Relaxed structures from a DFT study of an adlayer of CH3CH(CH3)O on Si/Ti-terminated Ti5Si3(0001)

They can include metastable forms and reference structures, such as a clean host or a free molecule. Learned potentials proposed many of the starting structures, and made any amorphous part.

A slab (C18H42O6Si36Ti54, net moment 1.1 μB), relaxed in rev-vdW-DF2 with the first 48 atoms held:
156
Lattice="12.894 0 0 -6.447 11.1665 0 0 0 27.5" pbc="T T F"
Si 6.447 0.807 6
Si 2.525 1.458 6
Si 10.369 1.458 6
Ti 0 1.858 6
Ti 4.838 2.793 6
Ti 8.056 2.793 6
Si 0 4.529 6
Si 3.922 5.18 6
Si 8.972 5.18 6
Ti 6.447 5.58 6
Ti -1.609 6.515 6
Ti 1.609 6.515 6
Si 6.447 8.251 6
Si -2.525 8.902 6
Si 2.525 8.902 6
Ti 0 9.303 6
Ti -4.838 10.237 6
Ti 4.838 10.237 6
Ti 4.298 0 7.276
Ti 8.596 0 7.276
Ti -2.149 3.722 7.276
Ti 2.149 3.722 7.276
Ti -4.298 7.444 7.276
Ti 4.298 7.444 7.276
Ti 1.609 0.929 8.552
Ti 11.285 0.929 8.552
Ti 6.447 1.864 8.552
Si 3.922 2.264 8.552
Si 8.972 2.264 8.552
Si 0 2.915 8.552
Ti 4.838 4.651 8.552
Ti 8.056 4.651 8.552
Ti 0 5.586 8.552
Si -2.525 5.987 8.552
Si 2.525 5.987 8.552
Si 6.447 6.637 8.552
Ti -1.609 8.373 8.552
Ti 1.609 8.373 8.552
Ti 6.447 9.308 8.552
Si -3.922 9.709 8.552
Si 3.922 9.709 8.552
Si 0 10.36 8.552
Ti 4.298 0 9.829
Ti 8.596 0 9.829
Ti -2.149 3.722 9.829
Ti 2.149 3.722 9.829
Ti -4.298 7.444 9.829
Ti 4.298 7.444 9.829
Ti 6.436 5.524 11.024
Ti -0.007 9.28 11.035
Ti -4.876 10.23 11.043
Si 2.545 1.456 11.087
Si 10.344 1.452 11.139
Ti 0.001 1.794 11.051
Ti 4.857 2.811 11.101
Ti 8.025 2.807 11.068
Si 3.868 5.197 11.123
Si 9.005 5.185 11.103
Ti -1.58 6.527 11.065
Ti 1.564 6.525 11.078
Si 6.445 8.177 11.147
Si -2.561 8.93 11.125
Si 2.541 8.922 11.089
Ti 4.873 10.226 11.086
Si 6.451 0.764 11.202
Si -0.012 4.463 11.228
Ti 4.281 0.035 12.503
Ti 2.16 3.654 12.514
Ti 10.681 3.652 12.509
Ti -4.261 7.398 12.476
Ti 4.234 7.455 12.493
Ti 2.178 11.162 12.51
Si 6.428 6.76 13.398
Ti -1.497 8.277 13.444
Ti 1.546 0.84 13.487
Si -0.032 2.871 13.479
Ti 4.9 4.617 13.498
Ti 7.971 4.627 13.49
Si -2.544 5.911 13.546
Ti 1.537 8.304 13.459
Ti 6.453 9.392 13.486
Si -3.804 9.617 13.475
Si 0 10.418 13.45
Si 3.896 2.242 13.647
Si 8.888 2.25 13.573
Si 2.556 5.91 13.554
Si 3.881 9.678 13.611
Ti -0.004 5.544 14.026
Ti 11.299 0.871 14.05
Ti 6.394 1.932 14.191
O 0.023 7.575 14.674
O -6.253 11.042 14.738
O 6.436 4.024 14.761
O 10.838 1.097 15.787
O 0.008 4.973 15.754
H 8.723 4.66 15.936
H 7.86 6.236 15.853
H 7.512 8.671 15.903
H 0.019 9.22 15.872
O 6.283 1.479 15.953
H 5.367 6.322 15.992
C -0.008 8.128 16.032
H 5.72 8.887 16.01
H 2.159 3.495 16.126
C 6.556 4.503 16.146
H -3.854 10.709 16.12
H -2.181 8.198 16.162
C -6.032 10.734 16.157
H 1.855 1.162 16.328
H 4.403 4.84 16.262
C 7.873 5.246 16.335
H 2.153 8.04 16.261
H -0.288 3.054 16.383
C 6.698 9.239 16.389
C 5.347 5.353 16.514
H 2.249 10.864 16.456
C 1.766 0.096 16.592
H 8.521 2.23 16.623
H 12.52 0.111 16.689
H -1.45 6.666 16.717
C -1.322 7.754 16.701
H 3.834 1.756 16.757
H 6.578 3.592 16.753
C 0.153 4 16.767
C 1.242 7.719 16.797
H 1.283 6.632 16.926
H -1.486 10.545 16.948
C 10.262 1.042 17.07
H 9.966 3.176 17.07
C 1.634 3.779 17.051
H 3.698 10.037 17.083
C 3.037 10.906 17.224
C 5.861 1.305 17.294
C 9.391 2.27 17.294
H 2.094 4.701 17.442
H 8.072 5.385 17.41
C 4.544 2.031 17.547
H 4.654 3.12 17.537
H 6.73 9.014 17.466
H 0.222 10.471 17.48
H 5.34 5.542 17.601
C -0.732 10.992 17.614
H 1.869 0.018 17.687
H -1.342 8.14 17.732
H 11.089 1.06 17.816
H 1.768 2.987 17.804
H -1.643 4.671 17.803
H 1.244 8.208 17.784
H 6.649 1.728 17.951
C -0.597 4.425 18.029
H 2.579 10.843 18.224
H 9.047 2.317 18.34
H 4.126 1.741 18.523
H -0.124 5.308 18.485
H -1.059 10.858 18.658
H -0.587 3.607 18.767

A slab (C18H42O6Si36Ti54, net moment 1.2 μB), relaxed in rev-vdW-DF2 with the first 48 atoms held:
156
Lattice="12.894 0 0 -6.447 11.1665 0 0 0 27.5" pbc="T T F"
Si 6.447 0.807 6
Si 2.525 1.458 6
Si 10.369 1.458 6
Ti 0 1.858 6
Ti 4.838 2.793 6
Ti 8.056 2.793 6
Si 0 4.529 6
Si 3.922 5.18 6
Si 8.972 5.18 6
Ti 6.447 5.58 6
Ti -1.609 6.515 6
Ti 1.609 6.515 6
Si 6.447 8.251 6
Si -2.525 8.902 6
Si 2.525 8.902 6
Ti 0 9.303 6
Ti -4.838 10.237 6
Ti 4.838 10.237 6
Ti 4.298 0 7.276
Ti 8.596 0 7.276
Ti -2.149 3.722 7.276
Ti 2.149 3.722 7.276
Ti -4.298 7.444 7.276
Ti 4.298 7.444 7.276
Ti 1.609 0.929 8.552
Ti 11.285 0.929 8.552
Ti 6.447 1.864 8.552
Si 3.922 2.264 8.552
Si 8.972 2.264 8.552
Si 0 2.915 8.552
Ti 4.838 4.651 8.552
Ti 8.056 4.651 8.552
Ti 0 5.586 8.552
Si -2.525 5.987 8.552
Si 2.525 5.987 8.552
Si 6.447 6.637 8.552
Ti -1.609 8.373 8.552
Ti 1.609 8.373 8.552
Ti 6.447 9.308 8.552
Si -3.922 9.709 8.552
Si 3.922 9.709 8.552
Si 0 10.36 8.552
Ti 4.298 0 9.829
Ti 8.596 0 9.829
Ti -2.149 3.722 9.829
Ti 2.149 3.722 9.829
Ti -4.298 7.444 9.829
Ti 4.298 7.444 9.829
Ti -0.002 1.799 11.05
Ti 6.437 5.53 11.032
Ti -0.004 9.278 11.036
Si 2.542 1.455 11.094
Ti 4.855 2.809 11.096
Ti 8.019 2.812 11.052
Si 3.872 5.193 11.125
Si 9.004 5.189 11.089
Ti -1.577 6.528 11.07
Ti 1.569 6.524 11.075
Si -2.558 8.927 11.125
Si 2.546 8.919 11.094
Ti -4.875 10.229 11.051
Ti 4.868 10.23 11.081
Si 6.445 0.766 11.199
Si 10.338 1.458 11.168
Si -0.007 4.466 11.219
Si 6.444 8.18 11.153
Ti 4.275 0.026 12.502
Ti 2.159 3.655 12.509
Ti 10.694 3.687 12.501
Ti -4.258 7.4 12.482
Ti 4.242 7.44 12.495
Ti 2.158 11.148 12.501
Si 6.432 6.762 13.423
Ti 1.535 0.842 13.499
Si 8.904 2.248 13.521
Si -0.032 2.881 13.477
Ti 4.915 4.611 13.505
Ti 7.993 4.631 13.473
Ti -1.498 8.283 13.459
Ti 1.534 8.298 13.461
Ti 6.448 9.398 13.498
Si -3.819 9.624 13.5
Si -0.007 10.41 13.458
Si 3.896 2.243 13.636
Si -2.535 5.925 13.566
Si 2.559 5.905 13.555
Si 3.865 9.662 13.586
Ti 11.262 0.877 13.969
Ti 0.011 5.541 14.047
Ti 6.386 1.93 14.133
O 6.483 3.999 14.727
O 0.03 7.571 14.689
O -6.32 11.076 14.725
O 10.684 1.041 15.692
O 0.074 4.944 15.764
O 6.131 1.513 15.907
H 8.765 4.855 15.867
H 7.706 6.305 15.928
H 0.058 9.197 15.921
H 2.296 3.536 16.049
H 7.423 8.774 15.977
H 8.67 1.141 16.052
C 6.643 4.394 16.135
H 5.144 5.963 16.064
C 0.03 8.101 16.059
H 5.631 8.989 16.099
H -3.957 10.797 16.144
H 2.195 7.973 16.229
H -2.143 8.124 16.221
H -1.727 10.502 16.177
C -6.125 10.842 16.162
H 1.78 1.272 16.256
C 7.856 5.293 16.329
H -0.125 3.029 16.437
H 4.503 4.333 16.467
C 6.611 9.357 16.452
C 1.672 0.223 16.577
C 9.616 1.036 16.62
C 5.347 5.025 16.612
H 3.106 10.045 16.632
H 12.41 0.241 16.65
H 4.262 1.749 16.709
H 6.829 3.448 16.655
C -1.267 7.705 16.748
C 0.307 3.994 16.783
H -1.369 6.615 16.773
C 1.292 7.681 16.794
H 1.319 6.598 16.943
C 5.229 1.274 16.976
H 9.854 3.15 16.971
C 1.809 3.824 16.994
C -1.421 10.945 17.136
H 2.258 4.77 17.338
H 8.075 5.37 17.407
C 3.135 10.87 17.359
H 6.662 9.169 17.537
H -0.474 10.486 17.459
C 9.768 2.224 17.558
H 1.769 0.205 17.675
H 5.405 5.269 17.685
H 2.01 3.056 17.757
H -1.28 8.096 17.777
H 1.33 8.19 17.77
H -1.46 4.594 17.907
H -2.188 10.728 17.895
H 4.025 10.748 17.999
H 2.239 10.806 17.997
C -0.39 4.416 18.075
H 10.676 2.117 18.171
H 8.901 2.309 18.231
C 5.727 1.86 18.301
H 5.773 2.955 18.297
H 6.727 1.463 18.535
H 0.06 5.336 18.479
H -0.288 3.624 18.833
H 5.044 1.56 19.11

A slab (C21H49O7Si36Ti54, net moment 1.1 μB), relaxed in rev-vdW-DF2 with the first 48 atoms held:
167
Lattice="12.894 0 0 -6.447 11.1665 0 0 0 27.5" pbc="T T F"
Si 6.447 0.807 6
Si 2.525 1.458 6
Si 10.369 1.458 6
Ti 0 1.858 6
Ti 4.838 2.793 6
Ti 8.056 2.793 6
Si 0 4.529 6
Si 3.922 5.18 6
Si 8.972 5.18 6
Ti 6.447 5.58 6
Ti -1.609 6.515 6
Ti 1.609 6.515 6
Si 6.447 8.251 6
Si -2.525 8.902 6
Si 2.525 8.902 6
Ti 0 9.303 6
Ti -4.838 10.237 6
Ti 4.838 10.237 6
Ti 4.298 0 7.276
Ti 8.596 0 7.276
Ti -2.149 3.722 7.276
Ti 2.149 3.722 7.276
Ti -4.298 7.444 7.276
Ti 4.298 7.444 7.276
Ti 1.609 0.929 8.552
Ti 11.285 0.929 8.552
Ti 6.447 1.864 8.552
Si 3.922 2.264 8.552
Si 8.972 2.264 8.552
Si 0 2.915 8.552
Ti 4.838 4.651 8.552
Ti 8.056 4.651 8.552
Ti 0 5.586 8.552
Si -2.525 5.987 8.552
Si 2.525 5.987 8.552
Si 6.447 6.637 8.552
Ti -1.609 8.373 8.552
Ti 1.609 8.373 8.552
Ti 6.447 9.308 8.552
Si -3.922 9.709 8.552
Si 3.922 9.709 8.552
Si 0 10.36 8.552
Ti 4.298 0 9.829
Ti 8.596 0 9.829
Ti -2.149 3.722 9.829
Ti 2.149 3.722 9.829
Ti -4.298 7.444 9.829
Ti 4.298 7.444 9.829
Ti 6.421 5.523 11.027
Ti 1.571 6.532 11.039
Ti 0.001 9.276 11.034
Ti -4.875 10.229 11.013
Si 2.53 1.458 11.074
Ti -0.017 1.817 11.054
Ti 4.844 2.81 11.088
Ti 8.007 2.809 11.06
Si 3.859 5.192 11.136
Si 8.985 5.184 11.072
Ti -1.58 6.533 11.107
Si 6.45 8.179 11.138
Si 2.553 8.929 11.08
Ti 4.873 10.246 11.064
Si 6.432 0.772 11.186
Si 10.323 1.479 11.208
Si -0.018 4.482 11.206
Si -2.558 8.927 11.216
Ti 4.252 0.053 12.493
Ti 2.12 3.642 12.508
Ti 10.675 3.768 12.532
Ti -4.247 7.363 12.499
Ti 4.244 7.451 12.471
Ti 2.12 11.154 12.495
Si 6.428 6.754 13.416
Ti 1.515 8.315 13.415
Si -3.887 9.652 13.402
Ti 1.502 0.851 13.455
Si 8.919 2.247 13.52
Si -0.076 2.881 13.503
Ti 4.899 4.614 13.509
Ti 7.965 4.631 13.491
Si 2.561 5.897 13.466
Ti 6.415 9.399 13.452
Si 3.85 9.678 13.532
Si -0.044 10.393 13.465
Si 3.871 2.254 13.619
Si -2.49 5.994 13.667
Ti 11.26 0.844 14.055
Ti 6.375 1.909 14.092
Ti 0.009 5.568 14.12
Ti -1.562 8.363 14.058
O 6.457 3.968 14.738
O -6.277 11.042 14.71
O 0.275 7.548 14.862
H 2.021 8.65 15.313
H 6.305 8.481 15.672
O -2.207 8.589 15.745
O 10.691 0.909 15.784
O 6.15 1.445 15.848
O -0.012 4.958 15.827
H -4.814 10.175 15.844
H 4.97 6.044 15.879
C 1.193 8.085 15.868
H 4.173 4.426 15.96
C -5.85 10.521 16.017
C 6.344 4.376 16.145
H 2.31 6.231 16.075
H 7.431 6.259 16.063
H 8.702 0.718 16.221
H 3.522 1.734 16.247
H 2.098 3.43 16.151
H 0.15 9.948 16.169
H 8.469 4.817 16.268
H -4.085 8.059 16.329
H 9.606 3.099 16.443
C 4.998 5.05 16.357
C 6.193 9.319 16.395
H -0.358 3.059 16.466
C 7.502 5.27 16.54
H 5.133 9.586 16.453
H -2.506 6.128 16.599
H -1.341 11.041 16.63
C 9.649 0.969 16.74
H 1.313 1.243 16.721
H 6.395 3.432 16.706
C 1.915 7.041 16.696
C 0.127 3.983 16.842
C -3.081 8.205 16.782
C 0.551 9.118 16.759
C 5.396 0.9 16.921
C 0.612 0.464 17.043
C 1.603 3.71 17.093
H -0.381 0.909 17.154
C 4.123 1.688 17.166
H 2.76 7.535 17.203
C 9.564 2.389 17.282
H 4.796 5.186 17.432
C -2.605 6.893 17.382
H -0.252 8.668 17.354
H 6.527 8.922 17.368
H 1.322 9.505 17.439
H -3.393 10.266 17.409
H 4.345 2.713 17.494
H 2.1 4.597 17.505
H 1.24 6.627 17.455
H 3.455 10.099 17.492
H 7.502 5.405 17.633
H 8.629 2.544 17.841
H 1.721 2.9 17.825
H -1.616 7.031 17.843
C -3.159 9.292 17.852
C 3.456 11.133 17.866
H 0.954 0.073 18.014
H 7.19 0.358 18.027
H 3.529 1.204 17.956
H 10.411 2.59 17.953
H -1.623 4.601 17.993
C -0.556 4.407 18.139
C 6.234 0.861 18.196
H -3.299 6.537 18.16
H 10.874 0.162 18.346
H -2.199 9.378 18.385
H 9.127 0.053 18.641
H 6.435 1.884 18.554
H -0.087 5.312 18.554
H -3.938 9.043 18.59
H -0.449 3.602 18.884
H 5.691 0.325 18.99

A slab (C21H49O7Si36Ti54, net moment 1.2 μB), relaxed in rev-vdW-DF2 with the first 48 atoms held:
167
Lattice="12.894 0 0 -6.447 11.1665 0 0 0 27.5" pbc="T T F"
Si 6.447 0.807 6
Si 2.525 1.458 6
Si 10.369 1.458 6
Ti 0 1.858 6
Ti 4.838 2.793 6
Ti 8.056 2.793 6
Si 0 4.529 6
Si 3.922 5.18 6
Si 8.972 5.18 6
Ti 6.447 5.58 6
Ti -1.609 6.515 6
Ti 1.609 6.515 6
Si 6.447 8.251 6
Si -2.525 8.902 6
Si 2.525 8.902 6
Ti 0 9.303 6
Ti -4.838 10.237 6
Ti 4.838 10.237 6
Ti 4.298 0 7.276
Ti 8.596 0 7.276
Ti -2.149 3.722 7.276
Ti 2.149 3.722 7.276
Ti -4.298 7.444 7.276
Ti 4.298 7.444 7.276
Ti 1.609 0.929 8.552
Ti 11.285 0.929 8.552
Ti 6.447 1.864 8.552
Si 3.922 2.264 8.552
Si 8.972 2.264 8.552
Si 0 2.915 8.552
Ti 4.838 4.651 8.552
Ti 8.056 4.651 8.552
Ti 0 5.586 8.552
Si -2.525 5.987 8.552
Si 2.525 5.987 8.552
Si 6.447 6.637 8.552
Ti -1.609 8.373 8.552
Ti 1.609 8.373 8.552
Ti 6.447 9.308 8.552
Si -3.922 9.709 8.552
Si 3.922 9.709 8.552
Si 0 10.36 8.552
Ti 4.298 0 9.829
Ti 8.596 0 9.829
Ti -2.149 3.722 9.829
Ti 2.149 3.722 9.829
Ti -4.298 7.444 9.829
Ti 4.298 7.444 9.829
Ti -0.006 1.808 11.032
Ti 7.999 2.801 11.04
Ti 6.416 5.553 11.015
Ti 1.549 6.517 11.02
Ti -4.86 10.251 11.047
Si 2.56 1.466 11.07
Ti 4.858 2.814 11.081
Si -0.016 4.46 11.146
Si 8.962 5.186 11.06
Ti -1.588 6.511 11.104
Si 2.534 8.909 11.051
Ti -0.012 9.246 11.055
Ti 4.858 10.256 11.107
Si 6.433 0.755 11.207
Si 10.31 1.476 11.232
Si 3.864 5.216 11.15
Si 6.454 8.211 11.226
Si -2.567 8.907 11.169
Ti 2.145 3.664 12.474
Ti 10.65 3.79 12.502
Ti -4.253 7.37 12.501
Ti 4.246 7.538 12.488
Ti -2.189 11.135 12.509
Ti 2.135 11.067 12.521
Ti 1.532 0.892 13.419
Si -0.065 3.018 13.418
Si 2.628 5.904 13.406
Si 6.415 6.712 13.394
Ti 1.538 8.306 13.445
Si 8.926 2.218 13.455
Ti 4.914 4.585 13.48
Ti 7.94 4.601 13.462
Ti 0.006 5.669 13.503
Si -3.931 9.64 13.485
Si -0.058 10.307 13.529
Si 3.859 2.205 13.579
Si -2.543 5.975 13.691
Si 3.924 9.735 13.667
Ti 11.262 0.955 14.023
Ti 6.396 1.844 13.994
Ti 6.421 9.365 14.103
Ti -1.586 8.285 14.226
O 6.442 3.859 14.679
O 0.272 7.329 14.743
O 0.224 0.237 14.814
O 10.758 1.271 15.737
O 6.269 1.353 15.746
H 0.88 4.855 15.692
H 2.044 6.931 15.705
H 4.824 5.736 15.769
O 6.282 8.814 15.835
H 7.47 6.092 15.926
H 2.729 0.185 16.05
H 1.677 2.408 15.967
C 0.976 7 15.997
H 3.899 7.704 16.006
O -2.098 8.381 15.973
H -0.085 2.609 16.143
H 4.186 4.075 16.07
C 6.349 4.219 16.094
C 0.592 0.532 16.219
H 10.442 3.788 16.214
H 8.453 4.619 16.179
C 4.969 4.803 16.345
C 7.511 5.122 16.446
C 0.548 5.61 16.436
H -4.673 9.899 16.421
H 8.93 1.749 16.498
C 0.776 2.022 16.473
H -1.214 10.917 16.463
H 6.461 3.27 16.633
H -0.538 5.539 16.561
H 1.227 9.044 16.598
C -4.589 10.97 16.604
H -2.725 5.939 16.688
H 12.631 0.156 16.795
C 9.993 1.76 16.816
H 3.92 1.914 16.806
H -3.945 8.15 16.796
C 5.709 0.675 16.85
C 4.235 8.192 16.932
H 3.851 9.222 16.921
H 6.104 7.15 16.989
C 0.827 8.107 17.012
C 5.753 8.195 16.99
C 10.4 3.194 17.14
C -2.885 8.053 17.105
H -0.219 8.274 17.278
H 1.184 10.96 17.318
H 4.827 5.055 17.408
H 1.036 5.337 17.386
C 4.656 1.548 17.535
H 7.537 5.303 17.532
C -2.654 6.616 17.549
H 0.908 2.167 17.56
H -1.505 3.225 17.62
H -4.422 11.139 17.678
C 6.814 0.31 17.834
H 9.675 3.647 17.832
H 3.816 7.66 17.802
H 3.442 10.995 17.826
H 1.403 7.858 17.916
H -2.62 10.045 17.949
C 10.172 0.867 18.041
H 5.131 2.411 18.026
H -1.665 6.505 18.017
H 4.127 0.978 18.313
H 7.221 1.223 18.297
H -3.411 6.327 18.293
C 6.266 8.842 18.277
H 7.363 8.83 18.321
C -2.597 9.001 18.27
H 11.222 0.885 18.372
H 5.922 9.883 18.366
H -0.018 10.825 18.634
H -1.61 8.792 18.707
H 9.548 1.228 18.873
H 5.882 8.282 19.144
H -3.348 8.861 19.064

A slab (C21H49O7Si36Ti54, net moment 1.2 μB), relaxed in rev-vdW-DF2 with the first 48 atoms held:
167
Lattice="12.894 0 0 -6.447 11.1665 0 0 0 27.5" pbc="T T F"
Si 6.447 0.807 6
Si 2.525 1.458 6
Si 10.369 1.458 6
Ti 0 1.858 6
Ti 4.838 2.793 6
Ti 8.056 2.793 6
Si 0 4.529 6
Si 3.922 5.18 6
Si 8.972 5.18 6
Ti 6.447 5.58 6
Ti -1.609 6.515 6
Ti 1.609 6.515 6
Si 6.447 8.251 6
Si -2.525 8.902 6
Si 2.525 8.902 6
Ti 0 9.303 6
Ti -4.838 10.237 6
Ti 4.838 10.237 6
Ti 4.298 0 7.276
Ti 8.596 0 7.276
Ti -2.149 3.722 7.276
Ti 2.149 3.722 7.276
Ti -4.298 7.444 7.276
Ti 4.298 7.444 7.276
Ti 1.609 0.929 8.552
Ti 11.285 0.929 8.552
Ti 6.447 1.864 8.552
Si 3.922 2.264 8.552
Si 8.972 2.264 8.552
Si 0 2.915 8.552
Ti 4.838 4.651 8.552
Ti 8.056 4.651 8.552
Ti 0 5.586 8.552
Si -2.525 5.987 8.552
Si 2.525 5.987 8.552
Si 6.447 6.637 8.552
Ti -1.609 8.373 8.552
Ti 1.609 8.373 8.552
Ti 6.447 9.308 8.552
Si -3.922 9.709 8.552
Si 3.922 9.709 8.552
Si 0 10.36 8.552
Ti 4.298 0 9.829
Ti 8.596 0 9.829
Ti -2.149 3.722 9.829
Ti 2.149 3.722 9.829
Ti -4.298 7.444 9.829
Ti 4.298 7.444 9.829
Ti -0.021 1.813 11.039
Ti 7.995 2.818 11.043
Ti 6.42 5.527 11.026
Ti 1.571 6.53 11.039
Ti 0.001 9.279 11.044
Ti -4.874 10.225 11.017
Si 2.528 1.45 11.079
Ti 4.842 2.81 11.096
Si 3.862 5.192 11.137
Si 8.979 5.187 11.056
Ti -1.573 6.532 11.112
Si 6.45 8.18 11.149
Si 2.554 8.927 11.089
Ti 4.865 10.247 11.064
Si 6.429 0.777 11.16
Si 10.313 1.484 11.223
Si -0.011 4.474 11.22
Si -2.558 8.928 11.212
Ti 4.27 0.052 12.498
Ti 2.149 3.631 12.505
Ti 10.664 3.799 12.523
Ti -4.232 7.353 12.499
Ti 4.247 7.444 12.474
Ti 2.09 11.15 12.494
Si 6.434 6.761 13.413
Ti 1.506 8.296 13.424
Si -3.883 9.648 13.398
Ti 1.506 0.851 13.47
Si 8.914 2.254 13.482
Si -0.065 2.897 13.454
Ti 4.909 4.615 13.513
Ti 7.965 4.633 13.479
Si 2.565 5.888 13.468
Ti 6.418 9.401 13.467
Si 3.831 9.674 13.518
Si -0.052 10.372 13.501
Si 3.895 2.245 13.646
Si -2.478 6.012 13.691
Ti 11.236 0.882 13.938
Ti 6.403 1.918 14.131
Ti 0.013 5.542 14.123
Ti -1.564 8.369 14.162
O -6.358 11.075 14.661
O 6.476 3.984 14.751
O 0.285 7.512 14.895
H 2.124 8.471 15.308
O 10.705 0.988 15.68
O -0.015 4.869 15.812
H 7.126 8.693 15.815
O 6.272 1.46 15.902
H 4.978 6.058 15.873
C 1.25 8 15.88
O -2.154 8.611 15.873
H 1.946 1.059 16.05
H 2.06 3.299 15.996
H 4.207 4.431 16.012
H 7.445 6.317 16.032
H -3.966 10.519 16.038
H 2.273 6.095 16.118
H 5.4 9.124 16.114
C -6.132 10.819 16.083
H 8.766 0.596 16.189
C 6.381 4.418 16.152
H 8.502 4.892 16.239
H 0.298 9.926 16.157
C 1.729 0.049 16.436
H 3.795 2.09 16.443
H -0.414 2.943 16.355
H 9.428 3.057 16.353
C 5.029 5.076 16.375
C 6.443 9.362 16.378
C 7.533 5.334 16.518
H -2.491 6.064 16.523
H 12.499 0.308 16.604
C 9.699 0.952 16.671
H 6.459 3.486 16.727
C 1.893 6.92 16.729
H -3.938 8.11 16.723
H -1.317 11.123 16.672
C 0.112 3.832 16.766
C 0.707 9.104 16.754
C 5.531 0.937 16.996
C 1.58 3.494 16.968
C -2.867 8.147 17.005
C 9.485 2.362 17.202
C 4.365 1.845 17.347
H 2.741 7.375 17.268
C -2.398 6.752 17.374
H -0.068 8.719 17.426
H 6.589 9.139 17.447
H 1.541 9.485 17.359
H 3.806 10.136 17.394
H 1.829 0.104 17.531
H 2.109 4.32 17.464
H 4.848 5.239 17.45
H 1.175 6.531 17.461
H 1.673 2.607 17.609
H 7.549 5.482 17.611
H -1.337 6.787 17.656
H 8.557 2.433 17.785
H 10.327 2.655 17.841
H 4.715 2.779 17.811
C 3.661 11.154 17.785
H -2.84 10.129 17.935
H 7.32 0.199 18.007
H -1.575 4.459 18.006
H 3.7 1.347 18.069
C -0.517 4.2 18.107
C 6.407 0.754 18.233
H -2.973 6.36 18.229
C -2.705 9.079 18.21
H 11.05 0.322 18.251
H 0.01 5.048 18.57
H 2.897 11.121 18.576
H 6.685 1.733 18.652
H -1.708 8.967 18.663
H -0.433 3.34 18.791
H 5.846 0.204 19.005
H -3.451 8.82 18.978
